Relaxed structures: Ti2Mo2Rh

In Ti2Mo2Rh, one Mo atom in 10 was replaced by Mn, Nb or Hf. All runs used one cell of 25 atoms, in which the atoms and the lattice relaxed.

Ti2Mo2Rh (I4/mmm), relaxed in HSE06:
{"group": "I4/mmm", "cell": {"a": 3.099, "c": 15.712}, "sites": [["Mo", "4e", 0, 0, 0.2022], ["Rh", "2a", 0, 0, 0], ["Ti", "4e", 0, 0, 0.4002]]}

Ti2Mo2Rh (I4/mmm), relaxed in HSE12s:
{"group": "I4/mmm", "cell": {"a": 3.093, "c": 15.695}, "sites": [["Mo", "4e", 0, 0, 0.2024], ["Rh", "2a", 0, 0, 0], ["Ti", "4e", 0, 0, 0.4003]]}

Mn substituting for Mo in Ti2Mo2Rh (I4/mmm), 1 in 10, relaxed in r2SCAN:
{"group": "I4", "cell": {"a": 6.935, "c": 15.671}, "sites": [["Mn", "2a", 0, 0, 0.4014], ["Mo", "2a", 0, 0, 0.9981], ["Mo", "8c", 0.0983, 0.2973, 0.4966], ["Mo", "8c", 0.1016, 0.301, 0.9016], ["Rh", "2a", 0, 0, 0.2009], ["Rh", "8c", 0.1, 0.3005, 0.7003], ["Ti", "2a", 0, 0, 0.6003], ["Ti", "2a", 0, 0, 0.7991], ["Ti", "8c", 0.0983, 0.2963, 0.3003], ["Ti", "8c", 0.1016, 0.3007, 0.1012]]}

Mn substituting for Mo in Ti2Mo2Rh (I4/mmm), 1 in 10, relaxed in PBEsol:
{"group": "I4", "cell": {"a": 6.891, "c": 15.541}, "sites": [["Mn", "2a", 0, 0, 0.4018], ["Mo", "2a", 0, 0, 0.9982], ["Mo", "8c", 0.0984, 0.2975, 0.4969], ["Mo", "8c", 0.1016, 0.301, 0.9014], ["Rh", "2a", 0, 0, 0.2007], ["Rh", "8c", 0.1001, 0.3005, 0.7003], ["Ti", "2a", 0, 0, 0.6003], ["Ti", "2a", 0, 0, 0.799], ["Ti", "8c", 0.0984, 0.2964, 0.3002], ["Ti", "8c", 0.1014, 0.3008, 0.1012]]}

Mn substituting for Mo in Ti2Mo2Rh (I4/mmm), 1 in 10, relaxed in HSE06:
{"group": "I4", "cell": {"a": 6.896, "c": 15.673}, "sites": [["Mn", "2a", 0, 0, 0.4003], ["Mo", "2a", 0, 0, 0.9981], ["Mo", "8c", 0.098, 0.2969, 0.4963], ["Mo", "8c", 0.1009, 0.3007, 0.9018], ["Rh", "2a", 0, 0, 0.2009], ["Rh", "8c", 0.0998, 0.3008, 0.7003], ["Ti", "2a", 0, 0, 0.6003], ["Ti", "2a", 0, 0, 0.7996], ["Ti", "8c", 0.0981, 0.2957, 0.3012], ["Ti", "8c", 0.102, 0.3007, 0.1007]]}

Mn substituting for Mo in Ti2Mo2Rh (I4/mmm), 1 in 10, relaxed in HSE12s:
{"group": "I4", "cell": {"a": 6.886, "c": 15.668}, "sites": [["Mn", "2a", 0, 0, 0.3997], ["Mo", "2a", 0, 0, 0.998], ["Mo", "8c", 0.0979, 0.2967, 0.4961], ["Mo", "8c", 0.1003, 0.3005, 0.902], ["Rh", "2a", 0, 0, 0.2007], ["Rh", "8c", 0.0997, 0.3008, 0.7002], ["Ti", "2a", 0, 0, 0.6007], ["Ti", "2a", 0, 0, 0.7994], ["Ti", "8c", 0.0982, 0.2956, 0.3011], ["Ti", "8c", 0.1023, 0.3005, 0.1009]]}

Nb substituting for Mo in Ti2Mo2Rh (I4/mmm), 1 in 10, relaxed in r2SCAN:
{"group": "I4", "cell": {"a": 6.982, "c": 15.758}, "sites": [["Mo", "2a", 0, 0, 0.9974], ["Mo", "8c", 0.0999, 0.2997, 0.9024], ["Mo", "8c", 0.1013, 0.3019, 0.4987], ["Nb", "2a", 0, 0, 0.4034], ["Rh", "2a", 0, 0, 0.1995], ["Rh", "8c", 0.0999, 0.2995, 0.6999], ["Ti", "2a", 0, 0, 0.601], ["Ti", "2a", 0, 0, 0.7991], ["Ti", "8c", 0.0983, 0.2999, 0.1005], ["Ti", "8c", 0.1009, 0.3022, 0.2983]]}

Nb substituting for Mo in Ti2Mo2Rh (I4/mmm), 1 in 10, relaxed in PBEsol:
{"group": "I4", "cell": {"a": 6.937, "c": 15.629}, "sites": [["Mo", "2a", 0, 0, 0.9977], ["Mo", "8c", 0.0998, 0.2997, 0.9022], ["Mo", "8c", 0.1012, 0.3017, 0.4989], ["Nb", "2a", 0, 0, 0.4029], ["Rh", "2a", 0, 0, 0.1995], ["Rh", "8c", 0.0999, 0.2995, 0.6999], ["Ti", "2a", 0, 0, 0.6011], ["Ti", "2a", 0, 0, 0.7991], ["Ti", "8c", 0.0985, 0.2999, 0.1006], ["Ti", "8c", 0.1008, 0.3021, 0.2983]]}

Nb substituting for Mo in Ti2Mo2Rh (I4/mmm), 1 in 10, relaxed in HSE06:
{"group": "I4", "cell": {"a": 6.945, "c": 15.739}, "sites": [["Mo", "2a", 0, 0, 0.9972], ["Mo", "8c", 0.1001, 0.2997, 0.9025], ["Mo", "8c", 0.1014, 0.302, 0.4987], ["Nb", "2a", 0, 0, 0.404], ["Rh", "2a", 0, 0, 0.1995], ["Rh", "8c", 0.0999, 0.2995, 0.7], ["Ti", "2a", 0, 0, 0.6004], ["Ti", "2a", 0, 0, 0.7997], ["Ti", "8c", 0.098, 0.2999, 0.0998], ["Ti", "8c", 0.1009, 0.3023, 0.2988]]}

Nb substituting for Mo in Ti2Mo2Rh (I4/mmm), 1 in 10, relaxed in HSE12s:
{"group": "I4", "cell": {"a": 6.933, "c": 15.723}, "sites": [["Mo", "2a", 0, 0, 0.9971], ["Mo", "8c", 0.1002, 0.2998, 0.9026], ["Mo", "8c", 0.1015, 0.3021, 0.4986], ["Nb", "2a", 0, 0, 0.4042], ["Rh", "2a", 0, 0, 0.1994], ["Rh", "8c", 0.0999, 0.2994, 0.6999], ["Ti", "2a", 0, 0, 0.6005], ["Ti", "2a", 0, 0, 0.7997], ["Ti", "8c", 0.0979, 0.2999, 0.0999], ["Ti", "8c", 0.1009, 0.3024, 0.2987]]}

Hf substituting for Mo in Ti2Mo2Rh (I4/mmm), 1 in 10, relaxed in r2SCAN:
{"group": "I4", "cell": {"a": 6.998, "c": 15.788}, "sites": [["Hf", "2a", 0, 0, 0.4037], ["Mo", "2a", 0, 0, 0.9967], ["Mo", "8c", 0.1011, 0.2999, 0.9026], ["Mo", "8c", 0.1032, 0.3049, 0.5001], ["Rh", "2a", 0, 0, 0.1994], ["Rh", "8c", 0.1, 0.2986, 0.7], ["Ti", "2a", 0, 0, 0.6006], ["Ti", "2a", 0, 0, 0.7994], ["Ti", "8c", 0.0966, 0.2998, 0.1002], ["Ti", "8c", 0.102, 0.3059, 0.2972]]}

Hf substituting for Mo in Ti2Mo2Rh (I4/mmm), 1 in 10, relaxed in PBEsol:
{"group": "I4", "cell": {"a": 6.953, "c": 15.649}, "sites": [["Hf", "2a", 0, 0, 0.403], ["Mo", "2a", 0, 0, 0.9971], ["Mo", "8c", 0.1006, 0.2998, 0.9025], ["Mo", "8c", 0.103, 0.3046, 0.5001], ["Rh", "2a", 0, 0, 0.1993], ["Rh", "8c", 0.1001, 0.2986, 0.7], ["Ti", "2a", 0, 0, 0.6007], ["Ti", "2a", 0, 0, 0.7993], ["Ti", "8c", 0.0969, 0.2999, 0.1003], ["Ti", "8c", 0.1019, 0.3056, 0.2972]]}

Hf substituting for Mo in Ti2Mo2Rh (I4/mmm), 1 in 10, relaxed in HSE06:
{"group": "I4", "cell": {"a": 6.962, "c": 15.783}, "sites": [["Hf", "2a", 0, 0, 0.4048], ["Mo", "2a", 0, 0, 0.9962], ["Mo", "8c", 0.1016, 0.2999, 0.9027], ["Mo", "8c", 0.1034, 0.3053, 0.5002], ["Rh", "2a", 0, 0, 0.1991], ["Rh", "8c", 0.0998, 0.2985, 0.7001], ["Ti", "2a", 0, 0, 0.6003], ["Ti", "2a", 0, 0, 0.7999], ["Ti", "8c", 0.0958, 0.2998, 0.0995], ["Ti", "8c", 0.102, 0.3062, 0.2975]]}

Hf substituting for Mo in Ti2Mo2Rh (I4/mmm), 1 in 10, relaxed in HSE12s:
{"group": "I4", "cell": {"a": 6.95, "c": 15.769}, "sites": [["Hf", "2a", 0, 0, 0.4051], ["Mo", "2a", 0, 0, 0.996], ["Mo", "8c", 0.1016, 0.2999, 0.9027], ["Mo", "8c", 0.1035, 0.3055, 0.5002], ["Rh", "2a", 0, 0, 0.1991], ["Rh", "8c", 0.0999, 0.2985, 0.7001], ["Ti", "2a", 0, 0, 0.6005], ["Ti", "2a", 0, 0, 0.7998], ["Ti", "8c", 0.0956, 0.2997, 0.0995], ["Ti", "8c", 0.1021, 0.3063, 0.2974]]}
